Relaxed crystal structures

Ba3SrRu2O9 (P63/mmc), relaxed in r2SCAN:
{"group": "P6_3/mmc", "cell": {"a": 5.924, "c": 15.446}, "sites": [["Ba", "2b", 0, 0, 0.25], ["Ba", "4f", "1/3", "2/3", 0.1139], ["Sr", "2a", 0, 0, 0], ["Ru", "4f", "1/3", "2/3", 0.6629], ["O", "6h", 0.5138, 0.0276, 0.25], ["O", "12k", 0.1778, 0.3556, 0.5997]]}

KBa2SrRu2O9 (P63/mmc), relaxed in r2SCAN:
{"group": "P6_3/mmc", "cell": {"a": 5.956, "c": 15.3}, "sites": [["K", "2b", 0, 0, 0.25], ["Ba", "4f", "1/3", "2/3", 0.1197], ["Sr", "2a", 0, 0, 0], ["Ru", "4f", "1/3", "2/3", 0.6598], ["O", "6h", 0.5196, 0.0392, 0.25], ["O", "12k", 0.1807, 0.3614, 0.5972]]}

Ba3AgRu2O9 (P63/mmc), relaxed in r2SCAN:
{"group": "P6_3/mmc", "cell": {"a": 5.864, "c": 14.779}, "sites": [["Ba", "2b", 0, 0, 0.25], ["Ba", "4f", "1/3", "2/3", 0.0986], ["Ag", "2a", 0, 0, 0], ["Ru", "4f", "1/3", "2/3", 0.6563], ["O", "6h", 0.5173, 0.0346, 0.25], ["O", "12k", 0.1735, 0.347, 0.5947]]}

Ra2BaSrRu2O9 (P63/mmc), relaxed in r2SCAN:
{"group": "P6_3/mmc", "cell": {"a": 6.023, "c": 15.159}, "sites": [["Ba", "2b", 0, 0, 0.25], ["Ra", "4f", "1/3", "2/3", 0.1027], ["Sr", "2a", 0, 0, 0], ["Ru", "4f", "1/3", "2/3", 0.6618], ["O", "6h", 0.5173, 0.0346, 0.25], ["O", "12k", 0.1803, 0.3606, 0.5963]]}
